Relaxed surfaces of RbTe3La4As2 (R-3m)

Miller indices refer to the conventional cell with roughly a = 4.5 Å, c = 58.9 Å. A slab's termination, or an adsorbate's site, needn't be the most stable one. Unless it was free, the lattice is the bulk crystal's, which may come from another functional.

A (0001) slab (4 As, 8 La, 2 Rb and 6 Te atoms), relaxed in r2SCAN:
20
Lattice="4.5205 0 0 0 7.8297 0 0 0 35.5518" pbc="T T F"
Rb 0 0.005 8.344
Te 0 2.655 10.474
Te 2.26 6.48 10.487
La 2.26 1.326 12.332
La 0 5.201 12.372
As 0 0.002 14.119
As 2.26 3.914 14.127
La 0 2.606 15.762
La 2.26 6.531 15.753
Te 2.26 1.305 17.776
Te 0 5.22 17.776
La 0 0.004 19.79
La 2.26 3.909 19.798
As 0 2.608 21.433
As 2.26 6.526 21.425
La 2.26 1.284 23.22
La 0 5.238 23.18
Te 2.26 3.96 25.065
Te 0 7.785 25.078
Rb 0 2.605 27.208

A (0001) slab with Rb beyond the crystal's formula (2 As, 4 La, 2 Rb and 3 Te atoms), relaxed in r2SCAN:
11
Lattice="4.5205 0 0 -2.2602 3.9148 0 0 0 35.5518" pbc="T T F"
Rb 0 0 8.149
Te 0 2.61 10.468
La 2.26 1.305 12.413
As 0 0 14.115
La 0 2.61 15.764
Te 2.26 1.305 17.776
La 0 0 19.788
As 0 2.61 21.437
La 2.26 1.305 23.139
Te 0 0 25.083
Rb 0 2.61 27.403

A (0001) slab with As2La4Te3 beyond the crystal's formula (4 As, 8 La, 1 Rb and 6 Te atoms), relaxed in r2SCAN:
19
Lattice="4.5205 0 0 -2.2602 3.9148 0 0 0 50.1286" pbc="T T F"
Te 0 0 7.933
La 0 2.61 9.589
As 2.26 1.305 11.609
La 0 0 13.098
Te 0 2.61 15.216
La 2.26 1.305 17.259
As 0 0 18.881
La 0 2.61 20.665
Te 2.26 1.305 22.531
Rb 0 0 25.064
Te 0 2.61 27.598
La 2.26 1.305 29.463
As 0 0 31.247
La 0 2.61 32.869
Te 2.26 1.305 34.913
La 0 0 37.03
As 0 2.61 38.52
La 2.26 1.305 40.54
Te 0 0 42.196
